Relaxed structures: P63/mmc Ti2GaN(10-10) on P63mc AlN(10-10)

2 cells of Ti2GaN(10-10) on 5 of AlN(10-10), with [1-210] along [1-21-3]; the film is strained by +1.0% and −3.7% in the plane and +0.9% along its normal. The learned potential PET-MAD placed the film on the substrate, for up to three pairs of terminations. DFT then relaxed up to 6 Å on each side of the interface, with the rest of the substrate held and the rest of the film rigid, and the same atoms of each slab alone.

The interface (70 Al, 20 Ga, 90 N and 40 Ti atoms), relaxed in r2SCAN+rVV10:
220
Lattice="3.1016 4.9718 0 -12.4063 4.9718 0 0 0 46.08" pbc="T T F"
N -6.205 3.088 7.003
N -3.103 3.088 7.003
N -0.002 3.088 7.003
N -9.306 8.06 7.003
N -6.205 8.06 7.003
Al -9.308 4.838 7.199
Al -6.206 4.838 7.199
Al -3.104 4.838 7.199
Al -0.003 4.838 7.199
Al -9.308 9.81 7.199
Al -4.653 2.504 7.769
Al -1.552 2.504 7.769
Al 1.55 2.504 7.769
N -10.858 5.576 7.832
N -7.757 5.576 7.832
N -4.655 5.576 7.832
N -1.553 5.576 7.832
N 1.548 5.576 7.832
Al -7.755 7.476 7.769
Al -4.653 7.476 7.769
N -4.654 3.065 9.642
N -1.552 3.065 9.642
N 1.55 3.065 9.642
N -7.755 8.037 9.642
N -4.654 8.037 9.642
Al -10.857 4.949 9.678
Al -7.755 4.949 9.678
Al -4.654 4.949 9.678
Al -1.552 4.949 9.678
Al 1.55 4.949 9.678
N -0.002 0.586 10.528
Al -6.204 2.49 10.524
Al -3.103 2.49 10.524
Al -0.001 2.49 10.524
N -9.306 5.558 10.528
N -6.205 5.558 10.528
N -3.103 5.558 10.528
N -0.002 5.558 10.528
Al -9.306 7.461 10.524
Al -6.204 7.461 10.524
N -6.203 3.066 12.323
N -3.102 3.066 12.323
N 0 3.066 12.323
Al -9.305 4.963 12.323
Al -6.203 4.963 12.323
Al -3.102 4.963 12.323
Al 0 4.963 12.323
N -9.305 8.038 12.323
N -6.203 8.038 12.323
Al -9.305 9.935 12.323
Al -4.652 2.478 13.218
Al -1.551 2.478 13.218
N -10.856 5.552 13.218
N -7.754 5.552 13.218
N -4.652 5.552 13.218
N -1.551 5.552 13.218
N 1.551 5.552 13.218
Al -10.856 7.449 13.218
Al -7.754 7.449 13.218
Al -4.652 7.449 13.218
N -4.652 3.066 15.009
N -1.551 3.066 15.009
N 1.551 3.066 15.009
Al -10.856 4.963 15.009
Al -7.754 4.963 15.009
Al -4.652 4.963 15.009
Al -1.551 4.963 15.009
Al 1.551 4.963 15.009
N -7.754 8.038 15.009
N -4.652 8.038 15.009
N 0 0.58 15.904
Al -3.102 2.478 15.904
Al 0 2.478 15.904
N -9.305 5.552 15.904
N -6.203 5.552 15.904
N -3.102 5.552 15.904
N 0 5.552 15.904
Al -9.305 7.449 15.904
Al -6.203 7.449 15.904
Al -3.102 7.449 15.904
N -6.203 3.066 17.695
N -3.102 3.066 17.695
N 0 3.066 17.695
Al -9.305 4.963 17.695
Al -6.203 4.963 17.695
Al -3.102 4.963 17.695
Al 0 4.963 17.695
N -9.305 8.038 17.695
N -6.203 8.038 17.695
Al -9.305 9.935 17.695
Al -4.652 2.478 18.59
Al -1.551 2.478 18.59
N -10.856 5.552 18.59
N -7.754 5.552 18.59
N -4.652 5.552 18.59
N -1.551 5.552 18.59
N 1.551 5.552 18.59
Al -10.856 7.449 18.59
Al -7.754 7.449 18.59
Al -4.652 7.449 18.59
N 1.55 3.048 20.395
N -4.646 3.071 20.362
N -1.551 3.066 20.374
Al -10.853 4.973 20.412
Al -7.746 4.991 20.407
Al -4.664 4.97 20.375
Al -1.554 4.965 20.382
Al 1.557 4.951 20.38
N -7.749 8.04 20.408
N -4.65 8.064 20.373
Al -6.197 2.488 21.229
Al -3.103 2.461 21.248
N -3.123 5.568 21.237
N -0.018 0.559 21.308
Al -0.02 2.447 21.256
N -9.302 5.547 21.311
N 0.017 5.539 21.251
N -6.184 5.589 21.291
Al -9.303 7.434 21.275
Al -6.173 7.474 21.285
N -3.099 3.093 23.013
N -6.185 3.15 22.978
Al -3.125 4.976 23.029
N -0.023 3.053 23.064
Al 0 4.949 23.053
Al -6.203 5.024 23.129
N -9.306 8.059 23.125
Al 0.001 0.013 23.169
Al -9.299 4.992 23.197
N -6.153 8.058 23.151
N -1.561 5.629 23.705
Al -10.877 7.338 23.788
Al -7.731 7.349 23.787
Al -1.593 2.444 23.949
Al -4.679 2.503 23.873
Al -4.531 7.465 23.913
N 1.503 5.513 24.031
N -10.869 5.574 23.958
N -7.735 5.585 23.956
N -4.628 5.608 24.012
Ga -1.599 5.393 25.672
Ga -3.183 3.066 26.016
Ti 1.162 5.441 26.089
Ti -4.35 5.571 26.081
Ti -5.79 2.987 26.492
Ti -0.569 3.037 26.562
N 1.271 3.576 27.033
N -0.332 1.096 27.116
N -5.98 4.908 27.095
N -4.493 7.404 27.087
Ti -7.647 4.243 28.04
Ti -11.069 6.718 28.025
Ti -6.079 6.704 28.043
Ti -9.537 9.229 28.028
Ga -3.93 1.62 28.06
Ga -2.392 4.32 28.186
Ti -1.388 1.772 28.877
Ga -10.142 4.229 28.918
Ti -4.931 4.201 28.852
Ti 0.193 4.233 28.888
Ga -8.579 6.726 28.925
Ti -3.399 6.712 28.887
N 1.929 4.851 29.747
N 0.369 2.355 29.759
N -6.674 3.62 29.759
N -5.125 6.095 29.75
Ga -3.164 2.981 30.57
Ti -11.872 5.475 30.646
Ti -6.836 5.478 30.647
Ga -1.593 5.49 30.645
Ti -10.324 7.954 30.646
Ti -5.29 7.971 30.648
Ti -5.687 2.981 31.477
Ti -0.623 3.001 31.476
Ga -9.355 5.478 31.51
Ti -4.143 5.467 31.474
Ti 0.943 5.48 31.474
Ga -7.807 7.96 31.523
N -0.438 1.126 32.373
N 1.113 3.612 32.373
N -5.867 4.855 32.374
N -4.316 7.341 32.374
Ga -3.926 1.746 33.23
Ti -7.607 4.236 33.248
Ga -2.376 4.232 33.23
Ti -11.105 6.715 33.249
Ti -6.056 6.722 33.248
Ti -9.554 9.201 33.249
Ti -1.416 1.763 34.087
Ga -10.13 4.232 34.145
Ti -4.888 4.217 34.089
Ti 0.135 4.249 34.087
Ga -8.579 6.718 34.145
Ti -3.337 6.703 34.089
N 0.307 2.377 34.963
N -6.609 3.604 34.964
N 1.858 4.863 34.963
N -5.058 6.09 34.964
Ti -11.898 5.454 35.816
Ti -6.809 5.495 35.816
Ti -10.348 7.94 35.816
Ti -5.259 7.981 35.816
Ga -3.143 3 35.985
Ga -1.592 5.486 35.985
Ti -5.699 3.025 36.707
Ti -0.598 2.956 36.708
Ti 0.953 5.442 36.708
Ga -9.356 5.467 36.673
Ti -4.148 5.511 36.707
Ga -7.805 7.953 36.673
N -0.479 1.117 37.646
N 1.072 3.603 37.646
N -5.814 4.863 37.642
N -4.263 7.349 37.642
Ti -7.593 4.285 38.293
Ti -11.104 6.664 38.292
Ti -6.042 6.771 38.293
Ti -9.554 9.15 38.292
Ga -10.124 4.236 39.168
Ga -8.573 6.722 39.168

The strained slab of P63/mmc Ti2GaN(10-10) alone (20 Ga, 20 N and 40 Ti atoms), relaxed in r2SCAN+rVV10:
80
Lattice="3.1016 4.9718 0 -12.4063 4.9718 0 0 0 26.88" pbc="T T F"
Ga -3.13 3.027 6.611
Ga -1.58 5.513 6.611
Ti -5.688 3.006 7.483
Ti -0.573 3.048 7.483
Ti -4.137 5.492 7.483
Ti 0.978 5.534 7.483
N -0.331 1.142 8.144
N 1.22 3.628 8.144
N -5.93 4.913 8.143
N -4.38 7.399 8.143
Ga -3.906 1.784 9.094
Ti -7.572 4.237 9.099
Ga -2.356 4.269 9.094
Ti -6.021 6.723 9.099
Ti -11.095 6.789 9.099
Ti -9.544 9.275 9.099
Ti -1.364 1.806 9.963
Ti -4.897 4.249 9.963
Ga -10.109 4.271 9.958
Ti 0.186 4.291 9.963
Ti -3.347 6.735 9.963
Ga -8.558 6.757 9.958
N 0.381 2.405 10.829
N -6.642 3.649 10.83
N 1.932 4.891 10.829
N -5.091 6.135 10.83
Ga -3.131 3.028 11.649
Ga -1.58 5.513 11.649
Ti -11.854 5.506 11.717
Ti -6.814 5.52 11.717
Ti -10.303 7.992 11.717
Ti -5.263 8.006 11.717
Ti -0.597 3.037 12.549
Ti 0.954 5.523 12.549
Ti -5.665 3.018 12.55
Ga -9.334 5.513 12.578
Ti -4.114 5.504 12.55
Ga -7.783 7.999 12.578
N -0.417 1.163 13.441
N 1.134 3.649 13.441
N -5.846 4.892 13.442
N -4.295 7.378 13.442
Ga -3.906 1.783 14.298
Ti -7.586 4.273 14.316
Ga -2.355 4.269 14.298
Ti -11.084 6.752 14.318
Ti -6.035 6.759 14.316
Ti -9.533 9.238 14.318
Ti -1.395 1.8 15.155
Ga -10.109 4.269 15.213
Ti -4.867 4.254 15.157
Ti 0.156 4.286 15.155
Ti -3.316 6.74 15.157
Ga -8.558 6.755 15.213
N 0.328 2.413 16.031
N -6.588 3.641 16.032
N 1.879 4.899 16.031
N -5.037 6.127 16.032
Ti -11.878 5.491 16.885
Ti -6.789 5.532 16.884
Ti -10.327 7.977 16.885
Ti -5.238 8.018 16.884
Ga -3.122 3.037 17.053
Ga -1.571 5.523 17.053
Ga -9.335 5.504 17.741
Ga -7.784 7.99 17.741
Ti -0.577 2.993 17.776
Ti -5.678 3.062 17.776
Ti -4.127 5.548 17.776
Ti 0.974 5.479 17.776
N -0.458 1.154 18.715
N 1.092 3.64 18.715
N -5.793 4.9 18.71
N -4.242 7.386 18.71
Ti -7.572 4.322 19.361
Ti -11.084 6.701 19.36
Ti -6.022 6.808 19.361
Ti -9.533 9.187 19.36
Ga -10.103 4.273 20.236
Ga -8.553 6.759 20.236
